Relaxed surfaces of Ti3Rh2Cd3 (P-62m)

Miller indices refer to the conventional cell with roughly a = 7.4 Å, c = 3.0 Å. A slab's termination, or an adsorbate's site, needn't be the most stable one. Unless it was free, the lattice is the bulk crystal's, which may come from another functional.

A (10-10) slab (6 Cd, 4 Rh and 6 Ti atoms), relaxed in RPBE with the first 6 atoms held:
16
Lattice="3.0326 0 0 0 7.4151 0 0 0 26.068" pbc="T T F"
Cd 1.516 4.558 10.822
Cd 1.516 2.004 12.297
Ti 0 6.862 12.297
Cd 1.516 4.558 13.771
Rh 1.516 0 14.436
Ti 0 2.132 15.032
Cd 1.516 0.776 7.254
Rh 1.516 3.645 8.076
Ti 0 5.759 8.621
Ti 0 2.197 9.574
Rh 1.516 7.398 10.122
Ti 0 5.95 15.998
Rh 1.516 3.764 16.541
Cd 1.516 0.82 17.383
Ti 0 3.231 18.38
Cd 1.516 5.694 18.938

A (10-10) slab with CO added as an adsorbate (1 C, 12 Cd, 1 O, 8 Rh and 12 Ti atoms), relaxed in RPBE with the first 22 atoms held:
34
Lattice="6.0651 0 0 0 7.4151 0 0 0 26.068" pbc="T T F"
Cd 1.516 0.776 6.004
Cd 4.549 0.776 6.004
Rh 1.516 3.645 6.826
Rh 4.549 3.645 6.826
Ti 0 5.759 7.371
Ti 3.033 5.759 7.371
Ti 0 2.197 8.324
Ti 3.033 2.197 8.324
Rh 1.516 7.398 8.872
Rh 4.549 7.398 8.872
Cd 1.516 4.558 9.572
Cd 4.549 4.558 9.572
Cd 1.516 2.004 11.047
Cd 4.549 2.004 11.047
Ti 0 6.862 11.047
Ti 3.033 6.862 11.047
Cd 1.516 4.558 12.521
Cd 4.549 4.558 12.521
Rh 1.516 0 13.186
Rh 4.549 0 13.186
Ti 0 2.132 13.782
Ti 3.033 2.132 13.782
Ti 6.058 5.897 14.74
Ti 3.037 5.863 14.778
Rh 1.506 3.74 15.272
Rh 4.562 3.705 15.286
Cd 1.526 0.793 16.051
Cd 4.558 0.814 16.056
Ti 2.881 3.128 17.29
Ti 0.124 3.094 17.403
Cd 4.555 5.623 17.529
Cd 1.522 5.686 17.597
C 1.651 2.553 18.717
O 0.525 2.326 19.247

A (10-10) slab with CO added as an adsorbate (1 C, 12 Cd, 1 O, 8 Rh and 12 Ti atoms), relaxed in RPBE with the first 22 atoms held:
34
Lattice="6.0651 0 0 0 7.4151 0 0 0 26.068" pbc="T T F"
Cd 1.516 5.694 5.88
Cd 4.549 5.694 5.88
Ti 0 3.231 6.438
Ti 3.033 3.231 6.438
Cd 1.516 0.82 7.435
Cd 4.549 0.82 7.435
Rh 1.516 3.764 8.277
Rh 4.549 3.764 8.277
Ti 0 5.95 8.82
Ti 3.033 5.95 8.82
Ti 0 2.132 9.786
Ti 3.033 2.132 9.786
Rh 1.516 0 10.381
Rh 4.549 0 10.381
Cd 1.516 4.558 11.047
Cd 4.549 4.558 11.047
Cd 1.516 2.004 12.521
Cd 4.549 2.004 12.521
Ti 0 6.862 12.521
Ti 3.033 6.862 12.521
Cd 1.516 4.558 13.996
Cd 4.549 4.558 13.996
Rh 1.517 7.404 14.691
Rh 4.548 7.401 14.661
Ti 3.05 2.168 15.237
Ti 6.048 2.164 15.237
Ti 3.046 5.82 16.198
Ti 6.051 5.826 16.197
Rh 4.547 3.63 16.726
Rh 1.513 3.853 16.864
Cd 1.516 0.952 17.507
Cd 4.548 0.74 17.555
C 1.506 4.516 18.642
O 1.502 4.749 19.784
